Relaxed crystal structures

Sc2Ir2O7 (Fd-3m), relaxed in r2SCAN:
{"group": "Fd-3m", "origin": 2, "cell": {"a": 9.855}, "sites": [["Sc", "16c", 0, 0, 0], ["Ir", "16d", 0.5, 0.5, 0.5], ["O", "8a", 0.125, 0.125, 0.125], ["O", "48f", 0.4046, 0.125, 0.125]]}

Sr3Ir2O7 (P2/c), relaxed in r2SCAN:
{"group": "P2/c", "cell": {"a": 10.825, "b": 5.516, "c": 5.496, "beta": 104.43}, "sites": [["Sr", "2e", 0, 0.2436, 0.25], ["Sr", "4g", 0.3744, 0.251, 0.4415], ["Ir", "4g", 0.1947, 0.2517, 0.8459], ["O", "2e", 0, 0.7717, 0.25], ["O", "4g", 0.1886, 0.4418, 0.5357], ["O", "4g", 0.1975, 0.0587, 0.1551], ["O", "4g", 0.388, 0.2555, 0.9416]]}

Y2Ir2O7 (Fd-3m), relaxed in r2SCAN:
{"group": "Fd-3m", "origin": 2, "cell": {"a": 10.164}, "sites": [["Y", "16c", 0, 0, 0], ["Ir", "16d", 0.5, 0.5, 0.5], ["O", "8a", 0.125, 0.125, 0.125], ["O", "48f", 0.4128, 0.125, 0.125]]}

Li2IrO3 (P-1), relaxed in r2SCAN:
{"group": "P-1", "cell": {"a": 5.013, "b": 5.046, "c": 9.372, "alpha": 101.98, "beta": 98.51, "gamma": 108.42}, "sites": [["Li", "2i", 0.0412, 0.2903, 0.0922], ["Li", "2i", 0.1126, 0.8679, 0.2432], ["Li", "2i", 0.1913, 0.4468, 0.4058], ["Li", "2i", 0.3855, 0.6238, 0.7462], ["Ir", "2i", 0.3136, 0.043, 0.575], ["Ir", "2i", 0.4679, 0.2226, 0.9188], ["O", "2i", 0.0453, 0.2626, 0.5787], ["O", "2i", 0.1657, 0.9107, 0.746], ["O", "2i", 0.2161, 0.4648, 0.9158], ["O", "2i", 0.3011, 0.0387, 0.0763], ["O", "2i", 0.3737, 0.6355, 0.2513], ["O", "2i", 0.4468, 0.2098, 0.4098]]}

Li2IrO3 (C2/m), relaxed in r2SCAN:
{"group": "C2/m", "cell": {"a": 5.273, "b": 8.406, "c": 5.161, "beta": 110.38}, "sites": [["Li", "2a", 0, 0, 0], ["Li", "2d", 0, 0.5, 0.5], ["Li", "4g", 0, 0.3371, 0], ["Ir", "4h", 0, 0.1545, 0.5], ["O", "4i", 0.2579, 0, 0.7628], ["O", "8j", 0.2417, 0.3259, 0.7207]]}

CrIrO4 (Cmmm), relaxed in r2SCAN:
{"group": "Cmmm", "cell": {"a": 6.289, "b": 6.324, "c": 3.056}, "sites": [["Cr", "2a", 0, 0, 0], ["Ir", "2c", 0.5, 0, 0.5], ["O", "4h", 0.1919, 0, 0.5], ["O", "4i", 0, 0.303, 0]]}

RuIrO4 (Cmmm), relaxed in r2SCAN:
{"group": "Cmmm", "cell": {"a": 6.348, "b": 6.344, "c": 3.137}, "sites": [["Ru", "2a", 0, 0, 0], ["Ir", "2c", 0.5, 0, 0.5], ["O", "4h", 0.1919, 0, 0.5], ["O", "4i", 0, 0.307, 0]]}

Sr2IrO4 (I4/mmm), relaxed in r2SCAN:
{"group": "I4/mmm", "cell": {"a": 3.913, "c": 12.656}, "sites": [["Sr", "4e", 0, 0, 0.354], ["Ir", "2a", 0, 0, 0], ["O", "4c", 0, 0.5, 0], ["O", "4e", 0, 0, 0.1626]]}

IrO2 (Pa-3), relaxed in r2SCAN:
{"group": "Pa-3", "cell": {"a": 4.884}, "sites": [["Ir", "4a", 0, 0, 0], ["O", "8c", 0.3494, 0.3494, 0.3494]]}

Cs3Ir2O8 (R-3m), relaxed in r2SCAN:
{"group": "R-3m", "cell": {"a": 6.377, "c": 23.586}, "sites": [["Cs", "3a", 0, 0, 0], ["Cs", "6c", 0, 0, 0.202], ["Ir", "6c", 0, 0, 0.4061], ["O", "6c", 0, 0, 0.3309], ["O", "18h", 0.1511, 0.8489, 0.5665]]}
